Relaxed structures from a DFT study of an O vacancy near the interface of HfO2/SiO2 on Si0.75Ge0.25(001) strained to Si

They can include metastable forms and reference structures, such as a clean host or a free molecule. Learned potentials proposed many of the starting structures, and made any amorphous part.

A reaction's end (Ge22H5Hf33O129Si100, charge +1), relaxed in HSE06:
289
Lattice="10.8885 0 0 0 10.8885 0 1.0626 -0.3853 38.1647" pbc="T T T"
O 2.838 2.758 0.121
Si 4.043 3.852 0.236
O 8.305 8.136 0.17
Si 9.474 9.263 0.213
Si 1.591 1.739 0.338
Si 1.994 7.059 0.296
Si 4.061 9.39 0.289
Si 7.2 6.979 0.411
Si 7.493 1.797 0.501
Si 9.127 3.561 0.505
Si 0.239 8.131 1.509
Si 8.509 0.045 1.642
Ge 2.82 0.052 1.557
Si 5.669 2.768 1.623
Si 3.064 5.504 1.64
Ge 5.576 8.175 1.637
Ge 8.292 5.383 1.747
Ge 0.055 2.745 1.772
Si 4.287 1.37 2.947
Ge 1.546 4.21 2.993
Si 9.802 6.784 2.965
Si 1.51 9.516 2.977
Ge 7.009 9.611 2.97
Si 6.904 4.086 3.144
Si 4.325 6.799 3.116
Si 9.756 1.286 3.182
Ge 8.391 8.154 4.344
Si 5.603 0.035 4.375
Ge 2.918 2.733 4.353
Si 8.336 2.708 4.427
Si 0.191 5.5 4.435
Si 2.902 8.195 4.37
Si 5.639 5.468 4.519
Si 0.249 10.837 4.473
Si 6.965 1.362 5.749
Si 1.555 6.849 5.749
Si 1.577 1.364 5.802
Si 4.244 4.1 5.781
Si 9.724 4.09 5.777
Si 7.031 6.827 5.824
Si 4.274 9.543 5.766
Si 9.729 9.514 5.769
Ge 8.345 -0.001 7.129
Ge 5.597 2.71 7.135
Si 2.955 0.039 7.159
Si 11.086 2.728 7.154
Ge 2.891 5.476 7.154
Si 8.4 5.466 7.165
Ge 11.056 8.142 7.162
Si 5.644 8.191 7.161
Si 9.725 1.364 8.518
Si 1.529 4.1 8.541
Ge 6.984 4.112 8.528
Si 4.302 6.814 8.534
Ge 1.554 9.564 8.531
Si 4.28 1.366 8.581
Si 9.711 6.794 8.591
Si 6.996 9.533 8.553
Si 5.679 0.025 9.924
Si 11.023 -0.001 9.901
Ge 8.34 2.689 9.938
Si 2.933 2.788 9.89
Si 11.083 5.444 9.938
Si 5.613 5.458 9.927
Ge 2.945 8.168 9.942
Si 8.347 8.18 9.928
Si 1.539 1.391 11.119
Si 4.295 4.108 11.345
Si 9.691 4.104 11.264
Si 1.545 6.802 11.319
Si 6.966 6.822 11.26
Si 9.678 9.537 11.337
Si 4.352 9.562 11.269
Si 6.984 1.335 11.395
Ge 2.946 0.103 12.495
Ge 11.041 2.655 12.527
Si 2.956 5.52 12.689
Ge 8.312 5.469 12.661
Ge 5.659 8.174 12.718
Si 11.082 8.185 12.667
Si 8.328 -0.033 12.789
Si 5.634 2.721 12.755
Ge 1.545 4.062 13.877
Si 1.63 9.597 13.864
Si 9.756 1.316 14.046
Si 9.741 6.814 14.046
Si 4.267 1.32 14.073
Si 7.005 4.073 14.139
Si 4.191 6.935 14.169
Ge 6.97 9.522 14.322
Si 2.624 2.493 15.224
Si 10.905 5.196 15.236
Si 0.527 0.184 15.276
Si 8.712 2.94 15.333
Si 5.767 5.691 15.36
Si 3.217 8.779 15.369
Si 5.02 10.416 15.417
H 7.051 6.768 15.546
Si 8.292 7.885 15.561
O 1.552 1.372 15.732
O 9.792 4.098 15.783
H 0.764 5.827 16.34
O 3.071 3.305 16.553
O 8.185 2.16 16.66
O 11.129 10.248 16.664
H 5.295 -0.05 16.817
O 2.416 8.661 16.82
O 5.311 5.561 16.903
O 8.738 7.914 17.128
Si 1.209 9.387 17.664
O 6.513 3.568 17.984
Si 2.618 3.395 18.108
Si 7.877 2.703 18.16
O 1.098 3.997 18.225
O 10.041 5.884 18.172
Si 5.386 4.682 18.274
O 11.117 8.275 18.308
Si 9.731 7.453 18.374
O 9.253 3.444 18.624
O 2.697 1.927 18.748
O 3.875 4.26 18.7
Si 10.524 4.466 18.825
O 1.894 10.302 18.8
O 7.424 1.517 19.127
O 6.002 5.564 19.465
Si 2.053 0.779 19.68
O 8.975 7.721 19.794
O 0.563 1.309 20.054
O 6.67 10.069 20.131
Si 7.528 0.544 20.411
O 10.729 4.7 20.388
O 9.13 0.279 20.561
O 2.92 0.564 21.011
Si 6.401 5.183 20.996
Si 10.382 1.04 21.214
O 7.833 4.512 21.252
Si 9.189 7.982 21.394
Hf 5.997 8.802 21.477
O 5.275 4.164 21.59
O 6.393 6.66 21.676
O 10.37 8.932 21.73
O 7.081 1.193 21.805
O 3.245 5.754 21.825
Hf 9.717 4.459 22.014
O 4.153 8.218 22.003
O 10.025 2.413 22.066
O 9.31 6.57 22.232
O 7.859 8.568 22.215
O 2.862 3.138 22.321
O 1.56 7.703 22.298
Si 3.885 4.368 22.357
O 11.019 0.267 22.486
Si 3.02 7.189 22.523
O 5.397 10.264 22.742
Hf 3.142 1.029 22.934
O 11.284 4.807 23.314
Hf 0.697 9.227 23.277
O 2.589 9.953 23.432
Hf 7.58 6.644 23.51
Hf 6.58 0.843 23.7
O 4.892 1.933 23.737
O 1.584 1.811 23.866
O 3.837 4.6 24.007
O 6.473 5.012 23.981
Hf 10.435 1.532 24.119
O 8.858 4.864 24.11
O 8.406 1.979 24.168
O 3.354 7.217 24.194
O 5.878 7.615 24.204
Hf 1.844 3.821 24.342
Hf 4.435 9.2 24.302
O 11.468 7.821 24.81
Hf 10.428 6.028 24.904
O 10.643 10.6 24.891
O 8.738 7.442 24.955
Hf 5.04 5.915 25.15
O 6.22 10.151 25.057
O 3.71 0.32 25.221
Hf 7.495 3.604 25.179
O 11.008 3.056 25.416
O 1.379 5.476 25.621
O 6.574 1.673 25.692
Hf 4.537 2.181 25.872
O 2.713 2.997 26.05
O 5.58 4.002 26.083
Hf 2.156 7.31 26.173
O 3.707 8.768 26.192
O 6.702 6.258 26.482
O 3.755 6.023 26.666
O 8.608 9.761 26.686
O 9.791 5.989 26.775
Hf 6.823 -0.257 26.925
O 1.456 0.765 27.014
Hf 8.301 7.575 26.956
O 1.278 9.111 27.033
Hf 10.527 10.421 26.951
O 7.984 3.746 27.071
Hf 3.015 10.463 27.079
O 9.929 1.45 27.2
Hf 0.935 2.702 27.326
O 4.69 0.885 27.505
O 6.509 8.807 27.725
Hf 6.51 4.911 28.059
O 1.942 6.893 28.227
O 9.971 7.924 28.19
O 7.259 1.13 28.345
O 10.384 3.903 28.363
Hf 8.871 2.487 28.542
O 2.243 3.773 28.479
O 4.91 3.667 28.62
Hf 3.376 5.458 28.653
O 8.022 6.166 28.707
Hf 9.955 5.846 28.916
O 5.216 6.385 29.004
O 2.767 9.709 29.035
O 10.623 10.319 29.027
Hf 0.83 8.5 29.139
Hf 5.595 1.874 29.364
O 0.92 1.857 29.517
O 7.297 3.456 29.569
Hf 5.769 8.321 29.556
O 5.403 10.469 29.804
O 3.732 1.498 30.059
O 11.067 6.924 30.275
O 9.266 1.86 30.429
Hf 2.355 2.958 30.364
O 2.895 5.093 30.535
O 7.379 8.203 30.54
Hf 10.892 0.473 30.744
Hf 3.611 10.356 30.684
O 9.542 4.637 30.917
O 0.898 9.346 31.045
O 4.412 8.471 31.058
O 5.855 2.483 31.405
Hf 7.928 3.227 31.561
O 1.946 0.835 31.76
O 1.064 3.675 31.824
Si 10.584 4.482 32.13
Si 7.715 8.396 32.105
O 3.511 3.375 32.222
O 7.074 4.909 32.249
Hf 11.161 7.851 32.304
O 9.88 0.085 32.438
O 2.399 7.201 32.423
O 9.173 7.833 32.364
O 7.467 9.94 32.485
Hf 2.518 5.176 32.617
Si 4.829 2.586 32.673
O 7.816 1.695 32.798
O 11.242 5.798 32.778
O 6.508 7.577 32.919
O 3.214 9.828 32.86
O 4.25 1.108 33.041
Si 8.413 0.235 33.087
Si 2.743 0.462 33.149
O 4.732 5.941 33.105
Hf 4.058 7.941 33.125
O 9.776 3.571 33.239
Si 6.38 5.928 33.253
O 5.426 3.297 34.014
O 11.189 8.697 34.101
O 1.92 0.772 34.465
O 2.44 5.186 34.58
O 8.267 0.05 34.711
O 7.187 5.83 34.668
Si 9.984 3.415 34.895
O 3.422 7.594 34.983
O 11.508 2.868 35.246
O 8.799 2.481 35.433
O 9.628 4.888 35.442
O 9.265 7.443 35.419
O 3.486 2.512 35.504
Si 5.109 2.77 35.537
Si 10.76 8.116 35.531
Si 1.954 1.938 35.596
Si 8.487 6.041 35.625
Si 2.445 6.434 35.599
Si 7.807 1.222 35.717
O 6.197 1.549 35.668
O 11.831 6.966 35.896
O 5.439 3.754 36.8
O 10.809 9.184 36.788
O 1.863 1.241 37.057
O 2.849 5.859 37.072
O 7.868 5.973 37.126
O 8.11 0.763 37.228
H 5.778 9.581 37.252
H 10.687 3.616 37.355
O 4.001 7.917 37.992

A reaction's end (Ge22H5Hf33O129Si100, charge +1), relaxed in HSE06:
289
Lattice="10.8885 0 0 0 10.8885 0 1.0626 -0.3853 38.1647" pbc="T T T"
O 2.84 2.752 0.113
Si 4.044 3.846 0.237
O 8.311 8.127 0.164
Si 9.475 9.258 0.217
Si 1.593 1.735 0.336
Si 1.995 7.053 0.298
Si 4.062 9.383 0.289
Si 7.202 6.974 0.412
Si 7.493 1.79 0.503
Si 9.127 3.554 0.504
Si 0.24 8.125 1.512
Ge 2.821 0.046 1.556
Si 8.509 0.039 1.644
Si 5.67 2.762 1.625
Si 3.065 5.497 1.641
Ge 5.578 8.169 1.637
Ge 8.294 5.377 1.746
Ge 0.057 2.739 1.77
Si 4.288 1.363 2.948
Ge 1.548 4.203 2.995
Si 9.803 6.776 2.967
Si 1.512 9.51 2.979
Ge 7.01 9.603 2.973
Si 6.906 4.08 3.146
Si 4.328 6.793 3.117
Si 9.758 1.279 3.182
Ge 8.39 8.144 4.347
Si 5.603 0.028 4.378
Ge 2.919 2.725 4.356
Si 8.339 2.702 4.429
Si 0.191 5.492 4.437
Si 2.904 8.188 4.372
Si 5.643 5.463 4.521
Si 0.251 10.831 4.475
Si 6.967 1.355 5.749
Si 1.579 1.357 5.807
Si 4.246 4.094 5.779
Si 9.726 4.082 5.781
Si 1.556 6.841 5.75
Si 7.033 6.819 5.833
Si 4.276 9.536 5.771
Si 9.729 9.505 5.768
Ge 8.346 -0.012 7.128
Ge 5.599 2.706 7.133
Si 2.957 0.031 7.166
Si 0.199 2.72 7.162
Ge 2.893 5.468 7.153
Si 8.405 5.458 7.174
Ge 11.055 8.135 7.161
Si 5.643 8.185 7.17
Si 9.725 1.349 8.519
Si 1.537 4.093 8.545
Ge 6.985 4.102 8.533
Si 4.297 6.805 8.54
Ge 1.551 9.556 8.534
Si 4.285 1.363 8.581
Si 9.72 6.787 8.598
Si 6.999 9.528 8.559
Si 5.686 0.029 9.927
Si 11.02 -0.014 9.908
Ge 8.338 2.668 9.939
Si 2.94 2.781 9.896
Si 11.101 5.442 9.947
Si 5.612 5.451 9.929
Ge 2.931 8.156 9.948
Si 8.351 8.171 9.932
Si 1.542 1.382 11.12
Si 9.7 4.088 11.241
Si 4.343 9.563 11.248
Si 6.964 6.813 11.26
Si 9.679 9.524 11.35
Si 6.988 1.327 11.418
Si 4.301 4.102 11.353
Si 1.549 6.796 11.357
Ge 2.944 0.091 12.497
Ge 11.047 2.652 12.521
Ge 8.329 5.448 12.634
Si 2.989 5.519 12.719
Ge 5.661 8.202 12.694
Si 11.052 8.159 12.704
Si 8.32 -0.063 12.809
Si 5.643 2.731 12.775
Ge 1.542 4.071 13.872
Si 1.632 9.574 13.863
Si 9.764 1.301 14.031
Si 4.272 1.313 14.069
Si 9.665 6.807 14.077
Si 7.021 4.094 14.153
Si 4.277 6.92 14.184
Ge 6.986 9.46 14.348
Si 2.625 2.493 15.204
Si 10.886 5.198 15.224
Si 0.539 0.183 15.265
Si 8.729 2.929 15.317
Si 6.162 5.989 15.297
Si 3.227 8.771 15.368
Si 5.035 10.406 15.405
Si 8.029 7.618 15.591
O 1.556 1.377 15.73
O 9.817 4.067 15.799
H 0.756 5.829 16.325
O 3.075 3.303 16.546
O 8.2 2.135 16.648
O 11.136 10.263 16.659
H 5.295 -0.057 16.81
O 2.41 8.639 16.825
O 5.277 5.653 16.935
H 4.417 6.092 16.87
O 8.611 7.794 17.137
Si 1.183 9.368 17.65
O 6.543 3.627 17.863
Si 7.884 2.703 18.127
Si 2.604 3.355 18.091
O 1.101 3.975 18.23
O 10.041 5.862 18.174
Si 5.399 4.634 18.322
Si 9.669 7.426 18.337
O 11.051 8.266 18.251
O 9.25 3.429 18.628
O 2.705 1.897 18.743
O 3.874 4.25 18.674
Si 10.523 4.453 18.823
O 1.863 10.269 18.812
O 7.347 1.585 19.135
O 6.013 5.523 19.488
Si 2.043 0.751 19.677
O 8.953 7.701 19.784
O 0.565 1.311 20.055
O 6.654 10.1 20.13
Si 7.501 0.584 20.402
O 10.733 4.684 20.386
O 9.108 0.333 20.521
O 2.913 0.554 21.011
Si 6.409 5.176 21.037
Si 10.369 1.055 21.205
O 7.837 4.503 21.274
Si 9.188 7.98 21.373
Hf 5.999 8.823 21.479
O 5.272 4.157 21.601
O 6.394 6.665 21.676
O 10.373 8.931 21.699
O 7.068 1.214 21.809
O 3.253 5.759 21.818
Hf 9.729 4.468 22.019
O 4.154 8.222 21.97
O 10.027 2.423 22.068
O 9.311 6.577 22.228
O 7.863 8.575 22.204
O 2.859 3.142 22.323
O 1.563 7.706 22.286
Si 3.879 4.372 22.365
O 10.982 0.263 22.478
Si 3.026 7.198 22.51
O 5.389 10.277 22.744
Hf 3.143 1.029 22.933
O 11.29 4.817 23.317
Hf 0.69 9.226 23.261
O 2.583 9.955 23.427
Hf 7.588 6.664 23.515
Hf 6.578 0.854 23.705
O 4.889 1.943 23.741
O 1.577 1.807 23.855
O 3.831 4.611 24.01
O 6.475 5.028 23.97
Hf 10.43 1.531 24.118
O 8.861 4.876 24.115
O 8.402 1.988 24.166
O 3.361 7.231 24.181
O 5.88 7.632 24.199
Hf 1.84 3.819 24.345
Hf 4.432 9.212 24.308
O 11.472 7.824 24.8
Hf 10.431 6.035 24.909
O 10.641 10.599 24.887
O 8.745 7.456 24.958
Hf 5.043 5.927 25.145
O 6.221 10.16 25.057
O 3.71 0.322 25.215
Hf 7.495 3.616 25.176
O 11.008 3.058 25.413
O 1.381 5.48 25.623
O 6.574 1.681 25.694
Hf 4.538 2.187 25.876
O 2.712 2.996 26.047
O 5.579 4.011 26.07
Hf 2.157 7.315 26.171
O 3.709 8.773 26.193
O 6.706 6.262 26.474
O 3.758 6.032 26.66
O 8.606 9.768 26.689
O 9.794 5.996 26.778
Hf 6.82 -0.253 26.929
Hf 10.526 10.425 26.95
O 1.456 0.768 27.01
Hf 8.302 7.583 26.961
O 1.277 9.113 27.029
O 7.983 3.752 27.067
Hf 3.013 10.466 27.081
O 9.928 1.454 27.197
Hf 0.933 2.705 27.329
O 4.692 0.883 27.501
O 6.509 8.809 27.723
Hf 6.512 4.916 28.056
O 1.946 6.899 28.223
O 9.969 7.93 28.193
O 7.26 1.134 28.344
O 10.384 3.908 28.361
Hf 8.871 2.492 28.541
O 2.245 3.777 28.475
O 4.913 3.665 28.606
Hf 3.376 5.463 28.649
O 8.021 6.172 28.705
Hf 9.954 5.849 28.921
O 5.217 6.386 28.999
O 2.766 9.716 29.034
O 10.625 10.324 29.024
Hf 0.83 8.504 29.14
Hf 5.597 1.879 29.365
O 0.922 1.862 29.509
O 7.298 3.463 29.566
Hf 5.769 8.323 29.556
O 5.406 10.473 29.8
O 3.733 1.502 30.052
O 11.072 6.925 30.272
O 9.268 1.866 30.425
Hf 2.356 2.962 30.362
O 2.9 5.095 30.53
O 7.38 8.204 30.537
Hf 10.893 0.477 30.742
Hf 3.615 10.36 30.683
O 9.543 4.644 30.913
O 0.895 9.35 31.044
O 4.412 8.474 31.054
O 5.855 2.489 31.401
Hf 7.929 3.232 31.561
O 1.947 0.839 31.754
O 1.064 3.68 31.817
Si 10.585 4.487 32.128
Si 7.716 8.398 32.103
O 3.51 3.377 32.218
O 7.074 4.913 32.245
Hf 11.162 7.856 32.307
O 9.88 0.089 32.433
O 2.401 7.205 32.42
O 9.174 7.835 32.359
O 7.469 9.942 32.48
Hf 2.52 5.179 32.616
Si 4.83 2.589 32.671
O 7.815 1.696 32.791
O 11.244 5.802 32.775
O 6.508 7.581 32.917
O 3.213 9.831 32.854
O 4.251 1.108 33.03
Si 8.413 0.237 33.084
Si 2.743 0.465 33.145
O 4.733 5.944 33.101
Hf 4.057 7.944 33.126
O 9.774 3.574 33.232
Si 6.38 5.931 33.252
O 5.426 3.298 34.011
O 11.187 8.701 34.101
O 1.92 0.774 34.46
O 2.443 5.188 34.576
O 8.267 0.052 34.706
O 7.187 5.832 34.665
Si 9.984 3.416 34.892
O 3.421 7.595 34.98
O 11.509 2.869 35.238
O 8.798 2.481 35.426
O 9.628 4.889 35.435
O 9.265 7.443 35.415
O 3.487 2.512 35.497
Si 5.11 2.77 35.537
Si 10.758 8.117 35.532
Si 1.954 1.939 35.594
Si 8.487 6.041 35.625
Si 2.445 6.434 35.6
Si 7.807 1.222 35.716
O 6.197 1.548 35.662
O 11.83 6.964 35.888
O 5.44 3.752 36.799
O 10.811 9.182 36.789
O 1.864 1.24 37.052
O 2.847 5.857 37.07
O 7.868 5.97 37.124
O 8.112 0.762 37.225
H 5.779 9.573 37.251
H 10.682 3.605 37.351
O 4.003 7.91 37.99
